Relaxed crystal structures

CuN3 (I41/amd), relaxed in HSE06+D3:
{"group": "I4_1/amd", "origin": 2, "cell": {"a": 8.503, "c": 5.832}, "sites": [["Cu", "8c", 0, 0, 0], ["N", "8d", 0, 0, 0.5], ["N", "16h", 0, 0.0472, 0.6867]]}

Sr2NCl (R-3m), relaxed in HSE06+D3:
{"group": "R-3m", "cell": {"a": 3.823, "c": 20.787}, "sites": [["Sr", "6c", 0, 0, 0.2694], ["N", "3a", 0, 0, 0], ["Cl", "3b", 0, 0, 0.5]]}

TaON (P21/c), relaxed in HSE06+D3:
{"group": "P2_1/c", "cell": {"a": 4.93, "b": 5.001, "c": 5.135, "beta": 99.69}, "sites": [["Ta", "4e", 0.2067, 0.045, 0.2851], ["O", "4e", 0.437, 0.1723, 0.6547], ["N", "4e", 0.0567, 0.7437, 0.5194]]}

Mg2InPN4 (Pmn21), relaxed in HSE06+D3:
{"group": "Pmn2_1", "cell": {"a": 6.362, "b": 5.602, "c": 5.172}, "sites": [["Mg", "4b", 0.247, 0.1686, 0], ["In", "2a", 0, 0.3514, 0.4984], ["P", "2a", 0, 0.6762, 0.9928], ["N", "2a", 0, 0.3933, 0.0837], ["N", "2a", 0, 0.6896, 0.6766], ["N", "4b", 0.2088, 0.819, 0.1046]]}

Mg2InPN4 (Pc), relaxed in HSE06+D3:
{"group": "Pn", "cell": {"a": 6.474, "b": 5.543, "c": 5.175, "beta": 90.16}, "sites": [["Mg", "2a", 0.25, 0.1806, 0], ["Mg", "2a", 0.5023, 0.65, 0.0022], ["In", "2a", 0.7566, 0.1732, -0.0015], ["P", "2a", 0.0029, 0.6755, 0.9939], ["N", "2a", 0.0092, 0.3962, 0.1032], ["N", "2a", 0.9973, 0.679, 0.6776], ["N", "2a", 0.2154, 0.8187, 0.0875], ["N", "2a", 0.79, 0.8061, 0.1038]]}

CdIn2GeN4 (I-42m), relaxed in HSE06+D3:
{"group": "I-42m", "cell": {"a": 4.916, "c": 9.184}, "sites": [["Cd", "2a", 0, 0, 0], ["In", "4d", 0, 0.5, 0.25], ["Ge", "2b", 0, 0, 0.5], ["N", "8i", 0.2166, 0.2166, 0.3819]]}

CdIn2GeN4 (Pmn21), relaxed in HSE06+D3:
{"group": "Pmn2_1", "cell": {"a": 6.918, "b": 5.819, "c": 5.521}, "sites": [["In", "4b", 0.2478, 0.1749, 0], ["Cd", "2a", 0, 0.3396, 0.503], ["Ge", "2a", 0, 0.6779, 0.9988], ["N", "2a", 0, 0.373, 0.0962], ["N", "2a", 0, 0.6938, 0.6646], ["N", "4b", 0.2191, 0.8256, 0.1141]]}
